Relaxed structures from a DFT study of atomic N adsorbed on Mo(110) precovered with 5.3 CN per nm²

They can include metastable forms and reference structures, such as a clean host or a free molecule. Learned potentials proposed many of the starting structures, and made any amorphous part.

A slab (C6Mo64N7), relaxed in rev-vdW-DF2 with the first 32 atoms held:
77
Lattice="10.9074 0 0 -3.6358 10.2836 0 0 0 22.5" pbc="T T F"
Mo 0 0 6
Mo 2.727 0 6
Mo 5.454 0 6
Mo 8.181 0 6
Mo -0.909 2.571 6
Mo 1.818 2.571 6
Mo 4.545 2.571 6
Mo 7.272 2.571 6
Mo -1.818 5.142 6
Mo 0.909 5.142 6
Mo 3.636 5.142 6
Mo 6.363 5.142 6
Mo -2.727 7.713 6
Mo 0 7.713 6
Mo 2.727 7.713 6
Mo 5.454 7.713 6
Mo 0.909 1.285 8.226
Mo 3.636 1.285 8.226
Mo 6.363 1.285 8.226
Mo 9.089 1.285 8.226
Mo 0 3.856 8.226
Mo 2.727 3.856 8.226
Mo 5.454 3.856 8.226
Mo 8.181 3.856 8.226
Mo -0.909 6.427 8.226
Mo 1.818 6.427 8.226
Mo 4.545 6.427 8.226
Mo 7.272 6.427 8.226
Mo -1.818 8.998 8.226
Mo 0.909 8.998 8.226
Mo 3.636 8.998 8.226
Mo 6.363 8.998 8.226
Mo 1.811 2.611 10.446
Mo 7.267 2.55 10.381
Mo -1.816 5.141 10.351
Mo 3.639 5.142 10.376
Mo 0.006 7.731 10.384
Mo 1.817 10.281 10.37
Mo 7.271 10.28 10.434
Mo 4.524 2.566 10.52
Mo 9.988 2.565 10.544
Mo 6.374 5.116 10.5
Mo 0.904 5.165 10.5
Mo -2.715 7.713 10.544
Mo 2.749 7.715 10.524
Mo 5.461 7.675 10.451
Mo 2.714 0.03 10.571
Mo 4.557 10.254 10.577
Mo 6.282 1.21 12.563
Mo 0.839 1.288 12.631
Mo 8.018 3.654 12.569
Mo 2.692 3.908 12.598
Mo 4.595 6.364 12.604
Mo -0.727 6.617 12.566
Mo 6.445 8.989 12.646
Mo 0.984 9.078 12.568
Mo 5.361 3.87 12.671
Mo -0.151 3.957 12.746
Mo 7.442 6.322 12.742
Mo 1.931 6.417 12.675
Mo 3.575 1.324 12.806
Mo 9.057 1.23 12.854
Mo 3.709 8.932 12.861
Mo -1.769 9.032 12.894
N -1.809 5.133 13.333
C 1.186 3.062 13.988
C 6.114 7.197 14.001
N 4.956 0.365 14.111
C 7.647 2.138 14.07
N 2.241 2.324 14.085
N 6.602 2.887 14.062
N 0.688 7.371 14.078
N 5.069 7.945 14.09
C -0.351 8.122 14.078
C -3.099 9.941 14.144
C 2.365 9.901 14.08
N 10.391 0.357 14.212

A slab (C6Mo64N7), relaxed in rev-vdW-DF2 with the first 32 atoms held:
77
Lattice="10.9074 0 0 -3.6358 10.2836 0 0 0 22.5" pbc="T T F"
Mo 0 0 6
Mo 2.727 0 6
Mo 5.454 0 6
Mo 8.181 0 6
Mo -0.909 2.571 6
Mo 1.818 2.571 6
Mo 4.545 2.571 6
Mo 7.272 2.571 6
Mo -1.818 5.142 6
Mo 0.909 5.142 6
Mo 3.636 5.142 6
Mo 6.363 5.142 6
Mo -2.727 7.713 6
Mo 0 7.713 6
Mo 2.727 7.713 6
Mo 5.454 7.713 6
Mo 0.909 1.285 8.226
Mo 3.636 1.285 8.226
Mo 6.363 1.285 8.226
Mo 9.089 1.285 8.226
Mo 0 3.856 8.226
Mo 2.727 3.856 8.226
Mo 5.454 3.856 8.226
Mo 8.181 3.856 8.226
Mo -0.909 6.427 8.226
Mo 1.818 6.427 8.226
Mo 4.545 6.427 8.226
Mo 7.272 6.427 8.226
Mo -1.818 8.998 8.226
Mo 0.909 8.998 8.226
Mo 3.636 8.998 8.226
Mo 6.363 8.998 8.226
Mo 5.472 0.02 10.444
Mo 1.8 2.587 10.402
Mo 7.259 2.554 10.37
Mo 3.629 5.148 10.395
Mo 9.078 5.121 10.387
Mo 0.009 7.731 10.413
Mo 5.475 7.702 10.405
Mo -3.63 10.279 10.4
Mo 4.515 2.574 10.513
Mo 9.99 2.57 10.507
Mo 6.363 5.129 10.505
Mo 0.901 5.161 10.54
Mo -2.71 7.707 10.538
Mo 4.557 10.259 10.512
Mo 2.727 0.018 10.56
Mo 2.74 7.716 10.566
Mo 0.875 1.339 12.571
Mo 6.346 1.274 12.588
Mo 9.027 1.293 12.647
Mo 8.062 3.689 12.617
Mo 5.48 3.822 12.646
Mo 2.669 3.869 12.578
Mo 4.611 6.413 12.571
Mo -0.814 6.561 12.6
Mo 6.388 8.947 12.584
Mo 0.918 9.031 12.627
Mo 3.612 1.308 12.786
Mo -0.186 3.941 12.806
Mo 7.432 6.278 12.794
Mo 1.851 6.463 12.828
Mo 3.689 8.98 12.845
Mo -1.83 9.04 12.862
N 9.079 5.09 13.574
C 1.18 3.01 14.002
N 4.215 4.71 14.046
C 3.2 5.479 14.028
C 6.101 7.234 14.006
C -3.197 10.001 14.044
N 4.966 0.409 14.121
N 10.288 0.422 14.052
N 2.25 2.289 14.071
N 5.066 8.002 14.087
C -0.49 8.131 14.112
C 2.372 9.953 14.063
N 0.545 7.394 14.186

A slab (C6Mo64N7), relaxed in rev-vdW-DF2 with the first 32 atoms held:
77
Lattice="10.9074 0 0 -3.6358 10.2836 0 0 0 22.5" pbc="T T F"
Mo 0 0 6
Mo 2.727 0 6
Mo 5.454 0 6
Mo 8.181 0 6
Mo -0.909 2.571 6
Mo 1.818 2.571 6
Mo 4.545 2.571 6
Mo 7.272 2.571 6
Mo -1.818 5.142 6
Mo 0.909 5.142 6
Mo 3.636 5.142 6
Mo 6.363 5.142 6
Mo -2.727 7.713 6
Mo 0 7.713 6
Mo 2.727 7.713 6
Mo 5.454 7.713 6
Mo 0.909 1.285 8.226
Mo 3.636 1.285 8.226
Mo 6.363 1.285 8.226
Mo 9.089 1.285 8.226
Mo 0 3.856 8.226
Mo 2.727 3.856 8.226
Mo 5.454 3.856 8.226
Mo 8.181 3.856 8.226
Mo -0.909 6.427 8.226
Mo 1.818 6.427 8.226
Mo 4.545 6.427 8.226
Mo 7.272 6.427 8.226
Mo -1.818 8.998 8.226
Mo 0.909 8.998 8.226
Mo 3.636 8.998 8.226
Mo 6.363 8.998 8.226
Mo 5.47 0.016 10.413
Mo 1.825 2.567 10.395
Mo 7.288 2.596 10.447
Mo 9.079 5.126 10.376
Mo 3.618 5.154 10.409
Mo -0.015 7.697 10.385
Mo 5.445 7.714 10.403
Mo -3.615 10.266 10.396
Mo 2.75 0.002 10.539
Mo -0.898 2.537 10.51
Mo 0.904 5.142 10.498
Mo 6.337 5.141 10.514
Mo -2.723 7.709 10.507
Mo 2.719 7.725 10.531
Mo 8.201 0.001 10.554
Mo 4.542 2.579 10.566
Mo 0.94 1.229 12.578
Mo 6.398 1.306 12.623
Mo 8.186 3.829 12.599
Mo 2.7 3.889 12.573
Mo -1.008 6.264 12.619
Mo 4.502 6.433 12.58
Mo 6.431 8.984 12.579
Mo 1.01 9.114 12.605
Mo -0.051 3.867 12.659
Mo 7.31 6.358 12.674
Mo 3.656 1.332 12.788
Mo 9.136 1.272 12.784
Mo 1.636 6.507 12.755
Mo -1.668 8.835 12.811
Mo 3.692 9.007 12.809
Mo 5.447 3.897 12.902
N -0.008 7.674 13.587
C 1.222 2.962 14
N 2.983 5.585 14.033
C 6.055 7.275 14.012
C -2.99 9.821 14.009
N 10.502 0.288 14.076
N 2.271 2.246 14.093
N 7.847 2.223 14.135
C 6.805 2.959 14.087
C 4.039 4.848 14.052
N 5.033 8.028 14.085
C 2.39 9.957 14.094
N 4.981 0.404 14.159

A slab (C6Mo64N7), relaxed in rev-vdW-DF2 with the first 32 atoms held:
77
Lattice="10.9074 0 0 -3.6358 10.2836 0 0 0 22.5" pbc="T T F"
Mo 0 0 6
Mo 2.727 0 6
Mo 5.454 0 6
Mo 8.181 0 6
Mo -0.909 2.571 6
Mo 1.818 2.571 6
Mo 4.545 2.571 6
Mo 7.272 2.571 6
Mo -1.818 5.142 6
Mo 0.909 5.142 6
Mo 3.636 5.142 6
Mo 6.363 5.142 6
Mo -2.727 7.713 6
Mo 0 7.713 6
Mo 2.727 7.713 6
Mo 5.454 7.713 6
Mo 0.909 1.285 8.226
Mo 3.636 1.285 8.226
Mo 6.363 1.285 8.226
Mo 9.089 1.285 8.226
Mo 0 3.856 8.226
Mo 2.727 3.856 8.226
Mo 5.454 3.856 8.226
Mo 8.181 3.856 8.226
Mo -0.909 6.427 8.226
Mo 1.818 6.427 8.226
Mo 4.545 6.427 8.226
Mo 7.272 6.427 8.226
Mo -1.818 8.998 8.226
Mo 0.909 8.998 8.226
Mo 3.636 8.998 8.226
Mo 6.363 8.998 8.226
Mo 1.808 2.615 10.444
Mo 7.261 2.554 10.385
Mo -1.815 5.141 10.35
Mo 3.639 5.145 10.377
Mo 0.006 7.731 10.387
Mo 1.819 10.278 10.372
Mo 7.27 10.28 10.428
Mo 4.516 2.562 10.524
Mo 9.976 2.563 10.537
Mo 6.375 5.124 10.501
Mo 0.897 5.165 10.497
Mo -2.717 7.715 10.541
Mo 2.74 7.717 10.521
Mo 5.457 7.678 10.453
Mo 2.709 0.036 10.576
Mo 4.552 10.263 10.568
Mo 6.264 1.215 12.575
Mo 0.812 1.301 12.628
Mo 7.995 3.64 12.581
Mo 2.674 3.915 12.6
Mo 4.577 6.376 12.599
Mo -0.725 6.64 12.577
Mo 6.434 9.017 12.626
Mo 0.973 9.098 12.574
Mo 5.329 3.875 12.696
Mo -0.153 3.971 12.722
Mo 7.423 6.335 12.714
Mo 1.936 6.44 12.677
Mo 9.03 1.231 12.809
Mo 3.563 1.339 12.813
Mo 3.691 8.937 12.917
Mo -1.779 9.05 12.898
N 9.063 5.156 13.257
C 6.559 2.901 14.041
C 1.158 3.074 13.989
N 6.116 7.205 14.023
C 5.068 7.953 14.044
N 4.926 0.382 14.131
N 7.61 2.158 14.109
N 2.211 2.336 14.082
N 0.677 7.39 14.074
C -0.363 8.145 14.082
C 2.337 9.922 14.095
C -3.127 9.961 14.134
N 10.37 0.389 14.218

A slab (C6Mo64N7), relaxed in rev-vdW-DF2 with the first 32 atoms held:
77
Lattice="10.9074 0 0 -3.6358 10.2836 0 0 0 22.5" pbc="T T F"
Mo 0 0 6
Mo 2.727 0 6
Mo 5.454 0 6
Mo 8.181 0 6
Mo -0.909 2.571 6
Mo 1.818 2.571 6
Mo 4.545 2.571 6
Mo 7.272 2.571 6
Mo -1.818 5.142 6
Mo 0.909 5.142 6
Mo 3.636 5.142 6
Mo 6.363 5.142 6
Mo -2.727 7.713 6
Mo 0 7.713 6
Mo 2.727 7.713 6
Mo 5.454 7.713 6
Mo 0.909 1.285 8.226
Mo 3.636 1.285 8.226
Mo 6.363 1.285 8.226
Mo 9.089 1.285 8.226
Mo 0 3.856 8.226
Mo 2.727 3.856 8.226
Mo 5.454 3.856 8.226
Mo 8.181 3.856 8.226
Mo -0.909 6.427 8.226
Mo 1.818 6.427 8.226
Mo 4.545 6.427 8.226
Mo 7.272 6.427 8.226
Mo -1.818 8.998 8.226
Mo 0.909 8.998 8.226
Mo 3.636 8.998 8.226
Mo 6.363 8.998 8.226
Mo 8.189 0.019 10.418
Mo -0.893 2.592 10.448
Mo 4.549 2.565 10.402
Mo 0.896 5.124 10.371
Mo 6.342 5.16 10.398
Mo 2.716 7.692 10.385
Mo 8.175 7.72 10.391
Mo -0.89 10.275 10.41
Mo 1.826 2.553 10.512
Mo 3.624 5.141 10.507
Mo 9.059 5.145 10.51
Mo 0.001 7.702 10.501
Mo 5.444 7.734 10.54
Mo 1.834 10.275 10.53
Mo 0.009 0.004 10.572
Mo 7.269 2.592 10.556
Mo 3.657 1.251 12.572
Mo 9.094 1.327 12.632
Mo -0.025 3.853 12.596
Mo 5.412 3.916 12.571
Mo 1.69 6.268 12.615
Mo -0.891 6.386 12.636
Mo 7.204 6.44 12.573
Mo -1.769 8.986 12.568
Mo 3.716 9.137 12.605
Mo 2.658 3.859 12.654
Mo 8.143 3.884 12.78
Mo 4.345 6.521 12.807
Mo 1.055 8.865 12.755
Mo 6.393 9.04 12.834
Mo 0.946 1.29 12.901
Mo 6.354 1.337 12.854
N 2.685 7.678 13.572
C 2.323 0.292 14.047
C 4.981 2.29 14.038
C 5.71 5.592 14.002
N -2.151 7.285 14.037
C 7.735 8.043 14.032
N -0.281 9.806 14.027
C 7.681 0.424 14.112
C -0.386 2.264 14.085
N 3.934 3.009 14.064
N 9.481 3.005 14.132
N 6.779 4.87 14.071
N 5.079 9.968 14.183

A slab (C6Mo64N6), relaxed in rev-vdW-DF2 with the first 32 atoms held:
76
Lattice="10.9074 0 0 -3.6358 10.2836 0 0 0 22.5" pbc="T T F"
Mo 0 0 6
Mo 2.727 0 6
Mo 5.454 0 6
Mo 8.181 0 6
Mo -0.909 2.571 6
Mo 1.818 2.571 6
Mo 4.545 2.571 6
Mo 7.272 2.571 6
Mo -1.818 5.142 6
Mo 0.909 5.142 6
Mo 3.636 5.142 6
Mo 6.363 5.142 6
Mo -2.727 7.713 6
Mo 0 7.713 6
Mo 2.727 7.713 6
Mo 5.454 7.713 6
Mo 0.909 1.285 8.226
Mo 3.636 1.285 8.226
Mo 6.363 1.285 8.226
Mo 9.089 1.285 8.226
Mo 0 3.856 8.226
Mo 2.727 3.856 8.226
Mo 5.454 3.856 8.226
Mo 8.181 3.856 8.226
Mo -0.909 6.427 8.226
Mo 1.818 6.427 8.226
Mo 4.545 6.427 8.226
Mo 7.272 6.427 8.226
Mo -1.818 8.998 8.226
Mo 0.909 8.998 8.226
Mo 3.636 8.998 8.226
Mo 6.363 8.998 8.226
Mo 0.001 -0.001 10.395
Mo 1.818 2.571 10.392
Mo 7.283 2.591 10.403
Mo 3.634 5.144 10.389
Mo 9.078 5.121 10.411
Mo 5.454 7.714 10.397
Mo 5.469 0.015 10.457
Mo -0.9 2.561 10.479
Mo 4.537 2.569 10.513
Mo 0.917 5.147 10.516
Mo 6.35 5.145 10.479
Mo -2.728 7.719 10.516
Mo -0.016 7.696 10.462
Mo 4.547 10.279 10.515
Mo 2.731 0.002 10.554
Mo 2.724 7.715 10.559
Mo 0.885 1.302 12.559
Mo 6.368 1.301 12.613
Mo 8.172 3.845 12.591
Mo 2.724 3.855 12.557
Mo -0.908 6.421 12.628
Mo 4.577 6.416 12.557
Mo 0.905 9.004 12.64
Mo 6.358 8.997 12.568
Mo 9.019 1.366 12.67
Mo 5.549 3.837 12.668
Mo -0.098 3.895 12.692
Mo 7.362 6.349 12.692
Mo 3.618 1.279 12.773
Mo 1.818 6.429 12.83
Mo 3.659 8.982 12.831
Mo -1.843 8.996 12.875
N 10.293 0.439 14.034
C 1.215 2.996 13.994
N 4.233 4.717 14.025
C 3.191 5.462 14.018
C 6.071 7.269 13.998
C -3.205 9.986 14.04
N 4.96 0.413 14.142
N 2.27 2.272 14.064
N 5.037 8.02 14.081
C -0.531 8.05 14.095
C 2.358 9.955 14.066
N 0.5 7.313 14.175
